Relaxed structures from a DFT study of P on C's site next to interstitial O in SiC (P63mc); 4H polytype

They can include metastable forms, forms that only their symmetry keeps from distorting, and reference structures, such as a clean host or a free molecule. Many lattices were held, and may come from another functional. Learned potentials proposed many of the starting structures, and made any amorphous part.

A supercell with the defect (47 C, 1 O, 1 P and 48 Si atoms, charge -1), relaxed in r2SCAN:
97
Lattice="9.2337 5.3311 0 -9.2337 5.3311 0 0 5.3311 10.0772" pbc="T T T"
Si -6.154 5.334 0.008
Si 3.076 5.334 0.009
Si -4.609 7.994 0.011
Si 1.532 7.995 0.011
C -3.201 5.296 1.812
C 0.125 5.297 1.811
C -1.538 8.174 1.774
C 1.609 2.649 1.892
P -1.54 2.698 1.888
C -6.172 5.322 1.896
C 3.095 5.322 1.897
C 6.117 5.314 1.89
C -4.598 7.983 1.89
C 1.519 7.984 1.89
C 4.546 7.979 1.89
C 0.04 10.648 1.89
Si -4.645 4.427 2.505
Si 1.568 4.429 2.504
Si 4.61 4.4 2.521
Si -6.1 7.093 2.52
Si -2.991 7.102 2.536
Si -0.084 7.103 2.536
Si 3.023 7.093 2.52
Si 1.549 9.732 2.521
Si -1.538 9.819 2.502
Si 0.204 1.678 2.595
Si -1.538 4.761 2.607
Si 5.952 7.007 2.595
O -1.537 6.341 3.068
C 1.544 4.437 4.408
C -6.16 7.108 4.417
C 3.085 7.108 4.417
C -4.628 9.776 4.421
C -1.537 9.785 4.41
C 1.554 9.777 4.421
C 4.614 9.767 4.409
C -1.538 4.404 4.489
C 6.129 7.087 4.453
C -3.157 7.159 4.483
C 0.081 7.16 4.484
C 0.028 12.419 4.453
Si 3.072 5.336 5.035
Si -3.089 5.35 5.044
Si 0.012 5.35 5.044
Si -1.538 7.993 5.036
Si -3.085 10.645 5.049
Si 0.008 10.645 5.049
Si 3.085 10.667 5.035
Si -7.682 8.003 5.05
Si -4.655 8.014 5.071
Si 1.578 8.014 5.071
Si 4.605 8.003 5.05
Si 7.695 7.977 5.051
C 0.014 5.332 6.927
C -4.649 8.007 6.946
C -1.539 8.001 6.934
C 1.57 8.008 6.946
C 4.611 8.002 6.928
C -6.161 10.667 6.925
C -3.083 10.664 6.927
C 0.004 10.664 6.927
C 3.081 10.666 6.925
C 6.14 10.663 6.927
C -1.54 13.313 6.936
C 1.544 13.334 6.928
Si -1.54 6.198 7.521
Si -3.103 8.89 7.527
Si 0.023 8.89 7.527
Si 6.148 8.887 7.549
Si 0.005 14.219 7.549
Si 1.544 6.229 7.561
Si -6.168 8.898 7.576
Si 3.088 8.899 7.576
Si -1.54 11.545 7.57
Si -4.626 11.558 7.553
Si 1.546 11.559 7.554
Si 4.61 11.56 7.561
C -1.539 6.186 9.411
C -3.108 8.889 9.399
C 0.028 8.889 9.4
C 6.14 8.893 9.425
C -4.63 11.559 9.434
C 1.55 11.56 9.435
C 0.015 14.225 9.426
C 1.543 6.224 9.453
C -6.164 8.893 9.463
C 3.085 8.893 9.464
C -1.54 11.553 9.459
C 4.611 11.555 9.453
Si -1.539 7.995 9.82
Si -1.539 13.367 10.048
Si 1.552 7.994 10.075
Si -9.22 10.657 10.07
Si -3.099 10.661 10.062
Si 0.021 10.661 10.063
Si 6.143 10.657 10.07
Si 4.604 13.325 10.074

A supercell with the defect (47 C, 1 O, 1 P and 48 Si atoms, charge -1), relaxed in HSE06:
97
Lattice="9.2337 5.3311 0 -9.2337 5.3311 0 0 5.3311 10.0772" pbc="T T T"
Si -6.154 5.334 0.008
Si 3.076 5.334 0.009
Si -4.608 7.994 0.011
Si 1.531 7.995 0.012
C -3.198 5.298 1.814
C 0.122 5.298 1.813
C -1.539 8.171 1.776
C 1.609 2.65 1.892
P -1.54 2.699 1.888
C -6.172 5.321 1.896
C 3.095 5.322 1.897
C 6.118 5.313 1.89
C -4.596 7.981 1.891
C 1.517 7.983 1.891
C 4.545 7.979 1.89
C 0.039 10.647 1.89
Si -4.645 4.427 2.506
Si 1.567 4.429 2.505
Si 4.61 4.399 2.521
Si -6.098 7.093 2.52
Si -2.989 7.102 2.538
Si -0.087 7.103 2.537
Si 3.022 7.093 2.52
Si 1.549 9.731 2.521
Si -1.538 9.819 2.503
Si 0.206 1.677 2.596
Si -1.538 4.766 2.61
Si 5.949 7.006 2.596
O -1.537 6.342 3.08
C 1.544 4.437 4.409
C -6.161 7.108 4.417
C 3.086 7.108 4.417
C -4.629 9.776 4.421
C -1.537 9.785 4.411
C 1.554 9.777 4.421
C 4.614 9.767 4.409
C -1.538 4.403 4.487
C 6.129 7.086 4.453
C -3.158 7.16 4.483
C 0.082 7.161 4.483
C 0.028 12.418 4.453
Si 3.071 5.336 5.034
Si -3.088 5.351 5.041
Si 0.011 5.351 5.041
Si -1.538 7.992 5.034
Si 7.695 7.976 5.049
Si -3.085 10.644 5.049
Si 0.009 10.645 5.049
Si 3.086 10.667 5.035
Si -7.682 8.003 5.05
Si -4.656 8.014 5.071
Si 1.58 8.015 5.071
Si 4.605 8.003 5.051
C 0.015 5.332 6.925
C -4.649 8.007 6.946
C -1.539 8.001 6.935
C 1.571 8.008 6.947
C 4.611 8.002 6.928
C -6.16 10.666 6.925
C -3.083 10.664 6.927
C 0.004 10.664 6.927
C 3.081 10.666 6.925
C 6.14 10.663 6.925
C -1.54 13.314 6.935
C 1.544 13.334 6.928
Si -1.54 6.198 7.52
Si -3.104 8.89 7.526
Si 0.024 8.89 7.526
Si 6.149 8.888 7.548
Si 0.005 14.219 7.548
Si 1.543 6.229 7.561
Si -6.168 8.898 7.576
Si 3.088 8.899 7.577
Si -1.54 11.545 7.57
Si -4.626 11.558 7.553
Si 1.546 11.558 7.554
Si 4.61 11.56 7.561
C -1.539 6.185 9.409
C -3.108 8.89 9.399
C 0.029 8.89 9.4
C 6.14 8.893 9.425
C -4.629 11.558 9.435
C 1.55 11.559 9.435
C 0.015 14.225 9.426
C 1.543 6.224 9.453
C -6.165 8.893 9.463
C 3.085 8.893 9.464
C -1.54 11.553 9.459
C 4.611 11.555 9.453
Si -1.539 7.995 9.816
Si -1.539 13.366 10.047
Si 1.552 7.995 10.074
Si -9.221 10.658 10.069
Si -3.098 10.661 10.062
Si 0.02 10.661 10.063
Si 6.144 10.657 10.07
Si 4.604 13.325 10.074

A supercell with the defect (47 C, 1 O, 1 P and 48 Si atoms, charge -1), relaxed in PBEsol:
97
Lattice="9.2337 5.3311 0 -9.2337 5.3311 0 0 5.3311 10.0772" pbc="T T T"
Si -6.154 5.334 0.009
Si 3.076 5.334 0.01
Si -4.609 7.994 0.01
Si 1.532 7.995 0.011
C -3.196 5.301 1.814
C 0.121 5.301 1.813
C -1.538 8.169 1.775
P -1.541 2.696 1.887
C 1.61 2.652 1.891
C -6.172 5.322 1.897
C 3.095 5.323 1.898
C 6.117 5.31 1.89
C -4.597 7.981 1.889
C 1.518 7.983 1.89
C 4.544 7.98 1.889
C 0.04 10.645 1.889
Si -4.645 4.427 2.507
Si 1.567 4.429 2.506
Si 4.609 4.399 2.522
Si -6.1 7.092 2.521
Si -2.997 7.108 2.536
Si -0.078 7.109 2.535
Si 3.023 7.093 2.521
Si 1.551 9.732 2.521
Si -1.538 9.82 2.504
Si 0.209 1.675 2.597
Si -1.539 4.76 2.609
Si 5.946 7.003 2.597
O -1.536 6.347 3.097
C 1.543 4.437 4.407
C -6.163 7.108 4.416
C 3.088 7.108 4.416
C -4.629 9.777 4.421
C -1.537 9.783 4.41
C 1.555 9.778 4.42
C 4.615 9.767 4.408
C -1.537 4.4 4.488
C 6.13 7.085 4.455
C -3.163 7.162 4.483
C 0.087 7.163 4.483
C 0.027 12.417 4.455
Si 3.07 5.337 5.034
Si -3.088 5.352 5.039
Si 0.011 5.352 5.039
Si -1.538 7.99 5.032
Si 7.695 7.972 5.049
Si -3.085 10.643 5.049
Si 0.009 10.643 5.049
Si 3.087 10.668 5.035
Si -7.683 8.004 5.051
Si -4.661 8.017 5.074
Si 1.585 8.018 5.074
Si 4.606 8.004 5.051
C 0.015 5.332 6.924
C -4.651 8.007 6.949
C -1.539 8.001 6.934
C 1.572 8.008 6.949
C 4.611 8.002 6.928
C -6.161 10.667 6.925
C -3.083 10.664 6.927
C 0.004 10.664 6.927
C 3.082 10.667 6.925
C 6.139 10.663 6.924
C -1.54 13.312 6.935
C 1.544 13.334 6.928
Si -1.54 6.197 7.518
Si -3.104 8.889 7.525
Si 0.023 8.89 7.525
Si 6.149 8.888 7.546
Si 0.004 14.219 7.547
Si 1.543 6.229 7.561
Si -6.17 8.9 7.578
Si 3.09 8.9 7.579
Si -1.541 11.544 7.569
Si -4.626 11.559 7.552
Si 1.546 11.559 7.553
Si 4.611 11.56 7.561
C -1.539 6.181 9.409
C -3.109 8.89 9.399
C 0.03 8.89 9.4
C 6.139 8.892 9.424
C -4.63 11.559 9.434
C 1.55 11.559 9.435
C 0.016 14.223 9.425
C 1.543 6.225 9.454
C -6.165 8.894 9.464
C 3.086 8.894 9.466
C -1.54 11.552 9.458
C 4.612 11.554 9.454
Si -1.539 7.993 9.812
Si -1.539 13.365 10.043
Si 1.552 7.996 10.075
Si -9.221 10.656 10.07
Si -3.097 10.661 10.06
Si 0.02 10.661 10.061
Si 6.144 10.655 10.07
Si 4.605 13.326 10.074

A supercell with the defect (47 C, 1 O, 1 P and 48 Si atoms, charge -1), relaxed in RPBE:
97
Lattice="9.2337 5.3311 0 -9.2337 5.3311 0 0 5.3311 10.0772" pbc="T T T"
Si -6.154 5.335 0.009
Si 3.076 5.335 0.01
Si -4.609 7.994 0.01
Si 1.532 7.995 0.01
C -3.198 5.3 1.813
C 0.122 5.3 1.812
C -1.538 8.169 1.774
P -1.541 2.695 1.887
C 1.609 2.652 1.891
C -6.172 5.323 1.897
C 3.095 5.323 1.898
C 6.118 5.311 1.89
C -4.598 7.982 1.889
C 1.519 7.984 1.89
C 4.545 7.981 1.889
C 0.039 10.645 1.889
Si -4.645 4.428 2.506
Si 1.567 4.429 2.506
Si 4.609 4.4 2.522
Si -6.1 7.093 2.521
Si -2.999 7.107 2.535
Si -0.076 7.108 2.534
Si 3.024 7.093 2.521
Si 1.551 9.732 2.522
Si -1.538 9.819 2.504
Si 0.208 1.676 2.597
Si -1.538 4.756 2.608
Si 5.947 7.004 2.597
O -1.537 6.344 3.097
C 1.543 4.437 4.407
C -6.163 7.108 4.416
C 3.088 7.109 4.416
C -4.63 9.777 4.421
C -1.537 9.783 4.41
C 1.556 9.779 4.42
C 4.616 9.768 4.407
C -1.538 4.397 4.49
C 6.13 7.085 4.455
C -3.164 7.163 4.484
C 0.089 7.164 4.485
C 0.027 12.417 4.455
Si 3.07 5.337 5.034
Si -3.088 5.352 5.04
Si 0.011 5.352 5.04
Si -1.538 7.99 5.033
Si -3.085 10.642 5.049
Si 0.009 10.643 5.049
Si 3.087 10.668 5.034
Si -7.684 8.004 5.05
Si -4.662 8.017 5.074
Si 1.586 8.018 5.074
Si 4.607 8.004 5.05
Si 7.695 7.971 5.05
C 0.015 5.332 6.925
C -4.651 8.007 6.949
C -1.539 8.001 6.935
C 1.572 8.008 6.949
C 4.611 8.003 6.928
C -6.161 10.667 6.925
C -3.083 10.664 6.927
C 0.004 10.664 6.927
C 3.082 10.667 6.925
C 6.139 10.663 6.925
C -1.54 13.312 6.936
C 1.543 13.334 6.928
Si -1.54 6.197 7.519
Si -3.104 8.889 7.525
Si 0.023 8.889 7.525
Si 6.149 8.887 7.547
Si 0.004 14.219 7.547
Si 1.543 6.229 7.562
Si -6.17 8.9 7.578
Si 3.09 8.9 7.579
Si -1.54 11.544 7.57
Si -4.626 11.559 7.552
Si 1.546 11.559 7.553
Si 4.611 11.56 7.562
C -1.539 6.181 9.41
C -3.11 8.89 9.399
C 0.03 8.89 9.4
C 6.139 8.892 9.424
C -4.63 11.559 9.434
C 1.55 11.56 9.434
C 0.016 14.223 9.424
C 1.543 6.225 9.454
C -6.165 8.894 9.464
C 3.085 8.894 9.465
C -1.54 11.552 9.458
C 4.612 11.555 9.454
Si -1.539 7.993 9.812
Si -1.539 13.365 10.043
Si 1.552 7.996 10.075
Si -9.221 10.656 10.07
Si -3.098 10.661 10.059
Si 0.02 10.662 10.06
Si 6.144 10.655 10.07
Si 4.605 13.326 10.074
